Relaxed structures: Pm-3m PaIr3(110) on Fm-3m Fe3Si(110)

1 cell of PaIr3(110) on 1 of Fe3Si(110), with [001] along [1-10]; the film is strained by −2.1% and −2.1% in the plane and +2.3% along its normal. The learned potential PET-MAD placed the film on the substrate, for up to three pairs of terminations. DFT then relaxed up to 6 Å on each side of the interface, with the rest of the substrate held and the rest of the film rigid, and the same atoms of each slab alone.

The interface (18 Fe, 15 Ir, 5 Pa and 6 Si atoms), relaxed in r2SCAN+rVV10:
44
Lattice="3.9658 0 0 0 5.6085 0 0 0 38.4" pbc="T T F"
Si 1.983 0 6.662
Fe 0 1.402 6.662
Fe 1.983 2.804 6.662
Fe 0 4.206 6.662
Fe 0 0 8.645
Fe 1.983 1.402 8.645
Si 0 2.804 8.645
Fe 1.983 4.206 8.645
Si 1.983 0 10.627
Fe 0 1.402 10.627
Fe 1.983 2.804 10.627
Fe 0 4.206 10.627
Fe 0 0.001 12.623
Fe 1.983 1.407 12.59
Si 0 2.81 12.643
Fe 1.983 4.202 12.614
Si 1.983 0.039 14.535
Fe 1.983 2.781 14.549
Fe 0 1.408 14.646
Fe 0 4.215 14.663
Fe 1.983 4.202 16.451
Fe 0 0.01 16.632
Fe 1.983 1.396 16.583
Si 0 2.795 16.746
Ir 1.982 2.906 18.58
Ir 1.982 5.526 18.603
Pa 3.965 1.39 19.845
Ir 3.965 4.196 20.05
Ir 1.982 0.014 21.419
Ir 1.982 2.78 21.413
Ir 3.965 1.399 22.86
Pa 3.965 4.202 22.865
Ir 1.982 2.799 24.325
Ir 1.982 5.605 24.323
Pa 3.965 1.397 25.789
Ir 3.965 4.202 25.788
Ir 1.982 2.797 27.259
Ir 1.982 5.602 27.262
Ir 3.965 1.393 28.762
Pa 3.963 4.194 28.752
Ir 1.982 0.028 30.31
Ir 1.981 2.75 30.313
Ir 3.965 4.191 31.569
Pa 3.961 1.386 31.658

The strained slab of Pm-3m PaIr3(110) alone (15 Ir and 5 Pa atoms), relaxed in r2SCAN+rVV10:
20
Lattice="3.9658 0 0 0 5.6085 0 0 0 26.88" pbc="T T F"
Ir 1.981 2.845 6.993
Ir 1.981 5.576 6.993
Pa 3.964 1.406 8.114
Ir 3.964 4.21 8.354
Ir 1.981 0.02 9.74
Ir 1.981 2.792 9.741
Ir 3.964 1.406 11.142
Pa 3.964 4.21 11.169
Ir 1.981 0.005 12.606
Ir 1.981 2.808 12.608
Pa 3.964 1.406 14.072
Ir 3.964 4.21 14.071
Ir 1.981 0.002 15.545
Ir 1.982 2.806 15.542
Ir 3.964 1.402 17.046
Pa 3.962 4.203 17.035
Ir 1.981 0.037 18.593
Ir 1.98 2.759 18.596
Pa 3.96 1.395 19.941
Ir 3.964 4.2 19.852

The interface (18 Fe, 15 Ir, 5 Pa and 6 Si atoms), relaxed in r2SCAN+rVV10:
44
Lattice="3.9658 0 0 0 5.6085 0 0 0 40.32" pbc="T T F"
Si 1.983 0 7.198
Fe 0 1.402 7.198
Fe 1.983 2.804 7.198
Fe 0 4.206 7.198
Fe 0 0 9.18
Fe 1.983 1.402 9.18
Si 0 2.804 9.18
Fe 1.983 4.206 9.18
Si 1.983 0 11.163
Fe 0 1.402 11.163
Fe 1.983 2.804 11.163
Fe 0 4.206 11.163
Fe 0 0.007 13.136
Fe 1.983 4.22 13.142
Fe 1.983 1.405 13.153
Si 0 2.811 13.165
Fe 0 1.382 15.133
Fe 1.983 2.827 15.097
Fe 0 4.249 15.127
Si 1.983 0.006 15.158
Si 0 2.823 17.011
Fe 3.965 0.024 17.139
Fe 1.983 1.523 17.147
Fe 1.982 4.144 17.212
Ir 1.981 0.055 19.07
Pa 3.963 3.77 20.035
Ir 3.963 1.051 20.389
Ir 1.98 2.529 21.671
Ir 1.98 5.26 21.727
Ir 3.963 3.92 23.133
Pa 3.963 1.125 23.172
Ir 1.98 2.525 24.626
Ir 1.98 5.327 24.628
Ir 3.963 1.121 26.091
Pa 3.963 3.925 26.091
Ir 1.98 2.523 27.558
Ir 1.98 5.329 27.556
Pa 3.961 1.128 29.029
Ir 3.962 3.924 29.071
Ir 1.979 2.544 30.541
Ir 1.979 5.264 30.484
Ir 3.964 1.076 31.846
Pa 3.959 3.76 32.19
Ir 1.984 5.366 33.105

The strained slab of Pm-3m PaIr3(110) alone (15 Ir and 5 Pa atoms), relaxed in r2SCAN+rVV10:
20
Lattice="3.9658 0 0 0 5.6085 0 0 0 28" pbc="T T F"
Ir 1.978 5.454 7.028
Pa 3.958 3.85 7.969
Ir 3.96 1.146 8.296
Ir 1.977 2.598 9.592
Ir 1.977 5.352 9.661
Ir 3.96 3.977 11.042
Pa 3.96 1.185 11.092
Ir 1.977 2.582 12.535
Ir 1.977 5.384 12.537
Ir 3.959 1.178 14
Pa 3.959 3.982 14.001
Ir 1.977 2.58 15.467
Ir 1.977 5.386 15.465
Pa 3.958 1.185 16.938
Ir 3.959 3.98 16.98
Ir 1.976 5.321 18.393
Ir 1.976 2.601 18.45
Ir 3.961 1.132 19.756
Pa 3.956 3.817 20.099
Ir 1.981 5.423 21.014
